Relaxed crystal structures

V (Im-3m), relaxed in PBE:
{"group": "Im-3m", "cell": {"a": 2.996}, "sites": [["V", "2a", 0, 0, 0]]}

TiNbV4 (F-43m), relaxed in PBE:
{"group": "F-43m", "cell": {"a": 7.122}, "sites": [["Ti", "4a", 0, 0, 0], ["Nb", "4c", 0.25, 0.25, 0.25], ["V", "16e", 0.6252, 0.6252, 0.6252]]}

Hf2NbV6 (P-3m1), relaxed in PBE:
{"group": "P-3m1", "cell": {"a": 5.101, "c": 12.73}, "sites": [["Hf", "2c", 0, 0, 0.1252], ["Hf", "2d", "1/3", "2/3", 0.5432], ["Nb", "2d", "1/3", "2/3", 0.7923], ["V", "1b", 0, 0, 0.5], ["V", "2d", "1/3", "2/3", 0.1652], ["V", "3e", 0.5, 0, 0], ["V", "6i", 0.1656, 0.8344, 0.33]]}

Hf2NbV6 (I41/amd), no spin, relaxed in PBE:
{"group": "I4_1/amd", "origin": 2, "cell": {"a": 5.132, "c": 21.773}, "sites": [["Nb", "4a", 0, 0.75, 0.125], ["Hf", "8e", 0, 0.25, 0.2078], ["V", "8c", 0, 0, 0], ["V", "16h", 0, -0.0007, 0.3337]]}

HfNb2V6 (P-3m1), no spin, relaxed in PBE:
{"group": "P-3m1", "cell": {"a": 5.08, "c": 12.542}, "sites": [["Nb", "2c", 0, 0, 0.1247], ["Nb", "2d", "1/3", "2/3", 0.5406], ["Hf", "2d", "1/3", "2/3", 0.7907], ["V", "1b", 0, 0, 0.5], ["V", "2d", "1/3", "2/3", 0.1681], ["V", "3e", 0.5, 0, 0], ["V", "6i", 0.1673, 0.8327, 0.3362]]}

HfNbV4 (R-3m), relaxed in PBE:
{"group": "R-3m", "cell": {"a": 5.08, "c": 25.357}, "sites": [["Hf", "6c", 0, 0, 0.0635], ["Nb", "6c", 0, 0, 0.4387], ["V", "6c", 0, 0, 0.2494], ["V", "9e", 0.5, 0, 0], ["V", "9d", 0.5, 0, 0.5]]}
